Relaxed structures: amorphous Zn77W14Ga9 oxide

A learned potential made each cell by melting and quenching, and DFT then relaxed it at 0 K.

A cell of the glass, with its volume free (Ga4O57W6Zn33), relaxed in r2SCAN+rVV10:
100
Lattice="10.6828 0 0 0 10.6828 0 0 0 10.6828" pbc="T T T"
Zn 1.342 8.435 0.03
Zn 5.176 5.625 0.084
Zn 2.349 0.638 0.223
O 1.638 4.477 0.257
O 7.105 5.685 0.263
O 9.407 10.679 0.644
Zn 4.36 8.928 0.778
O 5.843 10.175 0.838
O 7.681 8.143 0.884
Ga 2.45 5.949 0.962
Zn 9.585 8.662 0.958
O 6.986 1.869 1.245
W 5.156 1.536 1.422
O 2.581 9.267 1.384
O 9.797 2.769 1.617
Zn 1.059 3.292 1.683
O 4.118 5.945 1.687
O 1.579 1.415 1.828
W 7.563 6.394 1.922
O 1.313 7.066 1.904
O 4.625 3.108 2.063
Zn 10.422 0.759 2.192
Zn 6.863 9.437 2.248
O 9.288 6.449 2.272
Zn 8.119 3.021 2.473
O 7.152 4.795 2.684
O 10.488 9.227 2.668
O 4.567 0.544 2.798
O 1.761 4.424 3.095
Zn 3.72 4.523 3.075
O 6.516 7.444 3.064
Zn 0.292 5.902 3.25
W 1.852 8.566 3.195
Zn 2.812 1.164 3.328
O 3.508 8.048 3.58
O 7.605 10.088 3.831
O 1.904 10.19 3.96
O 7.566 2.651 4.248
Ga 9.458 9.768 4.187
O 10.149 0.819 4.273
Zn 4.885 6.946 4.277
O 1.006 7.538 4.464
Zn 6.629 4.373 4.639
O 10.244 4.664 4.567
O 4.795 5.07 4.571
O 2.548 2.372 4.777
Zn 6.759 0.94 4.894
Ga 1.273 3.829 4.963
Zn 7.303 8.123 4.975
Zn 9.238 2.421 5.283
Zn 1.123 0.914 5.48
O 7.392 6.023 5.471
O 9.078 8.559 5.496
O 5.086 0.584 5.613
O 2.232 5.165 5.79
O 5.526 8.08 5.756
Zn 9.203 5.586 5.922
O 0.307 2.617 6.204
Zn 4.423 9.64 6.21
Zn 3.728 1.689 6.304
Zn 3.968 4.591 6.323
Zn 1.232 6.682 6.264
O 5.658 3.248 6.36
O 2.534 0.043 6.524
O 7.859 1.438 6.589
O 8.627 3.849 6.919
Zn 6.376 6.665 7.032
O 10.262 6.549 7.259
Zn 9.316 8.248 7.482
O 3.327 3.082 7.617
W 6.992 3.25 7.583
O 4.412 6.245 7.601
O 2.146 7.91 7.559
Zn 1.458 9.839 7.749
O 10.116 10.01 7.791
Ga 8.617 0.478 7.919
Zn 10.374 3.38 7.897
O 4.376 9.155 8.187
O 6.588 4.884 8.277
O 7.671 7.435 8.306
O 1.35 4.721 8.366
W 3.67 7.567 8.556
O 9.639 1.771 8.969
O 6.866 2.271 9.038
O 7.533 10.217 9.048
W 2.559 3.651 9.192
Zn 8.107 5.794 9.221
Zn 0.143 6.113 9.183
O 9.555 4.588 9.441
Zn 10.504 0.162 9.731
O 1.702 2.172 9.7
Zn 6.848 8.542 9.71
O 1.576 10.073 9.673
O 4.065 4.355 9.895
O 2.557 6.998 9.995
O 5.032 7.617 10.101
O 10.352 7.717 10.122
Zn 9.466 3.012 10.474
Zn 7.599 0.545 10.635
O 4.154 1.343 10.646

A cell of the glass, with its volume free (Ga4O57W6Zn33), relaxed in r2SCAN+rVV10:
100
Lattice="10.6578 0 0 0 10.6578 0 0 0 10.6578" pbc="T T T"
Ga 0.035 6.744 0
Zn 6.005 7.195 0.029
Zn 1.175 3.919 0.135
O 9.655 9.846 0.195
O 7.198 5.708 0.617
O 4.087 9.653 0.602
O 9.484 2.154 0.868
Zn 8.499 3.949 0.872
O 4.774 3.989 0.964
O 10.121 5.029 1.045
Zn 2.686 0.8 1.142
W 8.918 0.496 1.186
Ga 5.744 2.304 1.204
O 7.149 0.359 1.299
O 9.722 7.475 1.38
O 1.627 2.648 1.559
O 5.666 8.028 1.794
Zn 6.067 5.026 2.006
Zn 3.321 3.34 2.11
O 2.941 7.205 2.118
O 4.36 1.552 2.184
O 7.105 3.182 2.153
W 3.922 8.701 2.194
O 2.538 10.035 2.541
W 10.041 6.253 2.733
O 9.581 0.167 2.809
Zn 0.341 2.952 3.032
O 0.673 5.007 3.285
Zn 6.751 7.315 3.322
Zn 2.559 5.714 3.385
O 8.489 5.857 3.52
O 5.444 5.956 3.531
O 0.092 7.576 3.695
O 3.332 3.982 3.926
O 4.506 8.896 3.93
Zn 5.065 1.341 3.964
Zn 7.54 2.387 4.017
O 6.848 0.518 4.076
Zn 8.516 10.063 4.177
Zn 2.176 0.039 4.302
O 1.15 1.725 4.349
O 9.347 3.008 4.301
O 7.518 8.475 4.58
Zn 5.106 4.516 4.692
O 5.921 2.881 5.134
O 2.603 6.522 5.135
Zn 2.643 2.601 5.201
Zn 6.038 9.807 5.192
O 3.78 0.904 5.299
Zn 1.186 7.739 5.253
Zn 8.971 4.537 5.392
Zn 4.338 7.406 5.355
Zn 10.373 1.771 5.644
O 9.364 0.013 5.821
O 1.906 9.489 5.82
Zn 8.375 7.574 6.08
O 7.723 5.704 6.22
O 4.753 5.69 6.301
O 10.276 7.772 6.414
O 5.023 8.851 6.507
Zn 2.842 5.176 6.575
Zn 0.252 9.702 6.739
Zn 5.105 2.124 6.82
O 6.613 0.705 6.942
O 10.261 4.577 6.906
Zn 3.488 10.074 6.894
O 2.763 3.338 6.97
O 9.008 2.082 7.145
O 1.096 1.314 7.244
Ga 6.261 5.276 7.251
O 7.835 9.084 7.385
W 8.283 0.304 7.507
Zn 10.555 6.314 7.591
O 1.958 6.399 7.867
O 3.798 1.072 7.965
Zn 6.016 8.382 8.047
O 5.729 3.697 8.129
Ga 9.782 3.376 8.224
O 9.986 10.049 8.353
W 2.26 2.014 8.483
O 6.491 6.537 8.569
O 3.329 8.663 8.559
O 8.056 0.816 9.239
Zn 6.969 2.526 9.151
O 0.598 3.003 9.171
O 9.534 6.928 9.208
W 2.657 7.205 9.336
O 8.403 3.846 9.409
Zn 8.656 8.749 9.359
Zn 7.999 5.756 9.499
O 2.991 3.315 9.581
Zn 4.578 4.345 9.705
Zn 0.671 10.071 9.744
O 6.691 8.853 9.835
O 1.979 0.763 9.939
O 4.186 6.4 9.946
O 1.273 8.243 10.135
O 5.622 1.635 10.178
O 1.619 5.823 10.432
Zn 5.76 10.384 10.497

A cell of the glass, with its volume free (Ga4O57W6Zn33), relaxed in r2SCAN+rVV10:
100
Lattice="10.8011 0 0 0 10.8011 0 0 0 10.8011" pbc="T T T"
O 0.006 3.672 0.15
Zn 5.305 3.849 0.336
Zn 7.26 6.003 0.317
O 6.75 7.916 0.426
W 2 10.355 0.355
Zn 7.385 1.238 0.479
O 3.214 8.23 0.452
O 9.327 1.325 0.896
O 0.525 9.586 1.028
O 8.851 5.411 1.146
O 6.972 3.045 1.182
Zn 8.996 3.355 1.165
Zn 4.874 7.405 1.227
Zn 4.763 10.248 1.216
Zn 1.548 3.789 1.345
O 5.266 5.558 1.568
O 6.488 0.045 1.717
Zn 9.952 10.622 1.875
O 2.898 10.555 1.954
Zn 7.159 8.888 2.075
O 2.224 5.323 2.398
O 4.427 3.169 2.648
O 5.017 8.751 2.634
Ga 3.964 4.98 2.771
O 10.222 3.566 2.888
O 1.76 2.453 2.957
Zn 6.437 3.216 3.004
O 8.705 9.687 2.982
Zn 9.132 5.271 3.113
O 0.34 0.313 3.536
Zn 6.049 0.553 3.454
Zn 3.406 9.461 3.621
Ga 3.434 2.035 3.741
Zn 1.29 6.4 3.684
O 7.294 7.459 3.677
W 0.072 2.128 3.81
O 10.254 6.571 3.825
O 8.995 1.627 4.008
Zn 9.172 8.037 3.989
O 7.662 4.405 4.062
O 4.16 0.392 4.203
Zn 6.438 5.851 4.185
O 1.964 8.289 4.152
O 4.568 5.572 4.469
O 6.229 2.116 4.609
Zn 6.017 8.565 4.57
Ga 8.56 10.724 4.699
Zn 0.762 9.596 4.813
O 6.787 10.292 5.03
Zn 3.278 7.159 5.335
Zn 7.865 2.802 5.369
O 9.682 9.413 5.421
O 0.426 2.464 5.512
O 3.345 2.575 5.509
O 2.089 5.719 5.529
O 4.427 8.578 5.549
Zn 3.529 4.423 5.838
Zn 5.441 0.803 5.931
O 10.131 4.967 6.424
O 8.761 1.105 6.458
O 1.371 10.623 6.462
O 7.983 6.945 6.601
Zn 2.782 1.162 6.686
Zn 10.759 1.102 6.864
O 7.52 4.048 7.003
Zn 0.937 6.078 7.006
Zn 9.145 8.524 7.085
W 8.679 5.436 7.283
O 6.546 1.475 7.449
Zn 4.369 8.965 7.429
O 4.296 0.127 7.476
O 10.799 7.683 7.468
O 4.239 4.589 7.718
Zn 1.203 9.13 7.66
O 2.738 7.703 7.929
W 8.082 0.808 8.254
O 2.43 2.275 8.297
O 8.194 9.725 8.258
O 5.601 7.968 8.445
O 1.573 4.82 8.455
O 10.022 0.934 8.616
Zn 6.532 3.397 8.617
Zn 5.248 6.155 8.661
W 2.986 3.84 8.94
O 9.071 5.649 9
Ga 4.892 0.828 9.131
O 8.046 2.257 9.409
O 4.918 2.654 9.452
O 1.798 9.352 9.517
Zn 6.769 8.945 9.564
O 6.618 0.151 9.675
O 6.345 5.013 9.743
O 3.599 6.036 9.838
W 2.442 7.417 9.791
Zn 10.513 1.914 10.189
O 0.893 6.763 10.323
O 3.908 10.705 10.375
Zn 10.281 5.49 10.563
O 1.426 1.168 10.794
O 3.006 3.722 10.759

A cell of the glass, with its volume free (Ga4O58W6Zn34), relaxed in r2SCAN+rVV10:
102
Lattice="10.8071 0 0 0 10.8071 0 0 0 10.8071" pbc="T T T"
O 8.308 8.782 0.049
Zn 1.863 0.917 0.092
Zn 9.881 2.234 0.31
O 7.186 6.027 0.346
O 8.923 0.491 0.435
W 10.061 9.696 0.494
Zn 1.446 6.845 0.636
O 5.78 9.102 0.643
O 1.195 4.958 0.776
O 10.72 8.051 1.032
O 5.808 4.163 1.193
O 0.56 10.795 1.193
Ga 4.087 8.288 1.27
Ga 5.359 0.097 1.505
O 2.598 2.103 1.595
W 4.246 3.214 1.612
O 3.681 10.116 1.781
Zn 7.393 9.085 1.862
O 8.6 4.839 2.092
O 5.121 6.764 2.074
O 10.292 2.608 2.224
Zn 1.346 3.656 2.157
W 6.7 5.847 2.153
O 2.569 7.522 2.223
O 5.102 1.875 2.457
O 9.231 9.678 2.497
O 3.597 4.363 2.814
O 7.65 7.287 2.77
Zn 10.373 0.648 2.932
O 6.484 10.45 2.964
Zn 2.852 0.515 3.162
Zn 9.434 7.874 3.323
Zn 1.547 8.818 3.298
W 9.474 3.984 3.405
Zn 3.535 6.29 3.447
O 6.433 4.829 3.606
O 0.594 4.241 3.832
O 1.174 10.657 3.781
O 8.349 2.947 4.239
O 0.263 7.696 4.223
Zn 8.145 10.313 4.349
Zn 5.592 0.72 4.385
O 3.156 8.925 4.541
O 9.615 0.75 4.734
O 3.82 1.115 4.663
O 9.403 5.37 4.676
O 4.933 6.761 4.82
Zn 0.707 5.923 4.852
O 8.428 8.511 5.081
Zn 5.552 4.882 5.29
Zn 6.777 7.636 5.298
O 2.563 6.36 5.476
Zn 0.534 0.394 5.567
O 6.945 0.447 5.692
W 3.738 8 5.904
Zn 10.195 8.378 5.903
Zn 8.401 1.751 5.972
O 5.362 8.831 6.18
O 4.342 3.806 6.314
Zn 8.573 4.854 6.339
Zn 3.485 1.843 6.364
O 6.954 5.959 6.373
O 10.733 6.712 6.839
O 1.698 1.284 6.905
O 7.497 3.309 6.947
O 10.772 9.832 6.923
Zn 3.162 5.156 6.969
O 2.704 8.758 7.236
Zn 6.008 10.549 7.247
O 10.234 4.157 7.465
O 9.557 1.499 7.618
Zn 5.701 3.148 7.647
O 4.877 1.419 7.735
O 4.278 6.696 7.659
Zn 0.489 2.386 7.898
Ga 6.085 6.335 7.957
Zn 1.513 10.265 8.026
Zn 9.344 10.464 8.113
O 1.801 4.654 8.304
W 0.249 5.808 8.349
Zn 8.796 3.105 8.4
O 7.51 10.512 8.728
O 7.147 7.521 8.81
O 5.082 9.554 8.804
O 5.742 4.759 8.964
Zn 3.564 8.366 8.971
Zn 4.332 0.518 9.366
O 9.593 5.667 9.417
O 1.109 6.997 9.371
O 10.555 9.754 9.582
O 2.582 10.563 9.585
Ga 6.654 9.084 9.695
O 0.666 2.288 9.943
Zn 4.278 5.52 10.079
Zn 7.387 1.063 10.176
O 8.231 2.872 10.185
Zn 1.773 3.851 10.164
Zn 8.54 7.011 10.167
Zn 6.997 4.248 10.385
O 3.618 7.246 10.542
O 3.678 3.733 10.658
O 5.539 1.154 10.784

A cell of the glass, with its volume free (Ga4O57W6Zn33), relaxed in r2SCAN+rVV10:
100
Lattice="10.7516 0 0 0 10.7516 0 0 0 10.7516" pbc="T T T"
O 4.487 4.421 0.016
O 7.587 5.337 0.236
Zn 7.813 7.209 0.528
W 1.682 9.368 0.69
O 1.809 5.256 0.814
Zn 4.979 10.739 0.762
O 3.564 9.352 0.909
O 0.153 10.329 0.886
O 5.577 2.019 1.104
O 8.674 3.064 1.115
Ga 7.388 1.791 1.173
Zn 8.513 9.868 1.284
Zn 5.145 8.078 1.418
Zn 0.207 1.568 1.62
O 2.32 1.006 1.683
O 6.332 9.652 1.672
Zn 5.055 4.086 1.777
Zn 8.206 4.639 2.282
W 1.007 4.973 2.345
O 10.06 5.486 2.274
O 8.105 0.701 2.497
O 7.717 6.938 2.537
O 1.554 8.821 2.531
O 1.023 3.208 2.677
O 4.544 6.776 2.66
O 9.305 9.022 2.93
W 3.121 1.64 3.145
O 3.703 3.389 3.119
O 6.394 4.414 3.114
Zn 2.979 7.698 3.333
O 4.523 0.593 3.358
O 10.47 0.882 3.386
Zn 6.343 10.565 3.4
O 1.939 5.843 3.653
Zn 0.254 9.712 3.747
O 9.083 3.216 3.904
Zn 5.755 6.173 4.01
W 8.284 7.898 3.99
W 8.883 1.381 4.241
O 6.989 1.474 4.526
O 2.184 1.254 4.603
Zn 6.204 3.242 4.62
O 6.977 9.101 4.593
Zn 3.243 4.577 4.708
O 3.549 8.615 4.884
O 9.738 7.474 4.974
O 7.349 6.558 5.075
Zn 10.57 3.628 5.171
O 8.971 10.59 5.297
O 1.723 3.82 5.678
O 4.573 5.693 5.658
O 0.789 9.803 5.67
Zn 2.747 10.102 5.654
O 4.575 3.089 5.87
O 9.584 2.058 6.009
Zn 8.399 5.454 6.166
O 7.003 4.042 6.294
Zn 7.414 9.967 6.333
Zn 3.642 7.465 6.424
Zn 0.278 8.03 6.358
Zn 2.382 2.198 6.519
O 10.096 4.855 6.619
Zn 10.561 0.406 6.725
O 3.386 0.584 7.022
Zn 5.077 1.467 6.984
Zn 1.516 5.238 6.978
Zn 7.907 2.483 7.056
O 1.82 7.091 7.075
O 6.846 0.856 7.243
W 5.173 4.546 7.251
O 0.868 1.868 7.77
O 4.36 8.554 7.819
O 3.54 4.806 7.936
O 10.064 7.667 8.028
Zn 10.604 3.595 8.1
O 6.098 5.881 8.113
O 7.396 9.071 8.097
O 5.587 3.11 8.343
O 9.741 10.624 8.447
Zn 5.909 7.897 8.61
Zn 3.632 10.07 8.647
O 8.88 2.846 8.748
O 0.974 4.952 8.933
Ga 9.109 8.915 8.888
Zn 0.796 6.889 8.974
Zn 6.751 10.742 9.03
Ga 1.59 1.413 9.452
O 4.991 0.388 9.615
Ga 9.447 1.242 9.624
O 2.915 2.562 9.692
O 2.046 10.403 9.76
Zn 2.628 4.449 9.904
Zn 4.771 2.423 10.035
Zn 8.503 3.996 10.169
Zn 5.784 5.617 10.2
O 7.927 0.648 10.496
O 0.134 1.985 10.483
O 5.958 7.506 10.502
O 1.298 7.883 10.57
O 8.887 8.59 10.661

A cell of the glass, with its volume free (Ga4O57W6Zn33), relaxed in r2SCAN+rVV10:
100
Lattice="10.8427 0 0 0 10.8427 0 0 0 10.8427" pbc="T T T"
O 8.346 1.219 0.264
O 9.551 3.495 0.317
Ga 7.64 2.902 0.439
O 4.704 7.115 0.358
W 3.034 1.868 0.487
Ga 10.328 1.812 0.676
O 1.423 2.745 0.739
O 4.362 2.927 0.75
O 5.806 9.751 0.933
O 10.791 6.119 1.147
Zn 7.481 10.61 1.229
O 7.644 6.072 1.443
O 8.842 9.167 1.399
O 3.13 0.515 1.623
Zn 1.005 4.494 1.574
Zn 9.231 4.992 1.671
O 0.845 9.306 1.866
Zn 5.193 8.297 1.995
O 7.031 3.268 2.101
O 2.741 5.048 2.191
O 10.287 1.207 2.391
Zn 0.265 7.555 2.384
Zn 8.164 7.651 2.444
Zn 2.491 9.861 2.736
Zn 10.138 10.179 2.721
Zn 6.528 4.993 2.752
O 3.369 8.128 2.784
O 5.098 6.284 2.936
O 10.461 4.169 3.006
O 7.306 0.179 3.29
W 3.268 6.285 3.336
O 6.615 8.396 3.511
Zn 6.834 2.154 3.64
O 9.599 7.192 3.68
Zn 10.026 2.466 3.828
O 1.402 6.762 3.862
O 4.955 2.013 4.049
O 2.314 0.227 4.302
Zn 10.56 5.576 4.336
O 7.436 5.458 4.378
O 10.644 9.644 4.555
W 6.549 9.997 4.595
O 4.813 10.206 4.569
O 8.254 2.532 4.849
O 3.518 5.555 4.936
W 3.567 1.387 4.985
Zn 6.399 6.892 4.965
O 2.577 2.821 5.236
Zn 1.18 8.259 5.177
Zn 9.307 8.328 5.272
O 10.673 1.749 5.553
Zn 8.195 4.312 5.642
Zn 0.713 0.072 5.719
O 7.454 8.655 5.829
O 2.925 8.353 5.889
O 6.951 0.276 6.009
O 10.187 4.607 6.029
Zn 8.743 1.219 6.233
Ga 3.453 6.706 6.545
O 5.316 6.776 6.49
O 10.667 7.74 6.548
O 3.911 0.878 6.673
Ga 10.674 3.012 6.912
Zn 2.639 3.849 6.979
O 2.09 5.653 7.167
O 4.52 3.605 7.289
O 7.226 4.416 7.33
Zn 0.2 5.993 7.287
Zn 3.397 9.6 7.272
O 9.4 10.532 7.314
Zn 7.498 9.765 7.505
O 1.505 10.342 7.477
O 1.312 2.834 7.944
Zn 10.733 9.18 7.874
O 9.246 2.438 8.032
Zn 6 7.16 8.131
O 5.118 9.835 8.232
Zn 4.868 0.88 8.415
W 5.887 3.911 8.39
O 3.737 7.556 8.409
Zn 1.408 1.056 8.639
O 9.982 5.624 8.804
O 6.05 2.194 9.037
Zn 9.062 0.719 9.115
Zn 9.091 4.047 9.169
O 5.185 5.386 9.222
O 7.721 10.135 9.367
O 3.192 1.213 9.627
O 7.025 7.595 9.609
O 10.503 8.462 9.692
Zn 5.914 9.431 9.939
O 7.241 4.194 10.034
Zn 0.044 6.551 10.138
W 3.265 7.34 10.127
O 0.107 0.634 10.159
O 2.041 6.075 10.255
Zn 8.635 8.615 10.256
O 2.516 8.898 10.509
Zn 6.544 6.032 10.695
Zn 0.673 9.678 10.834
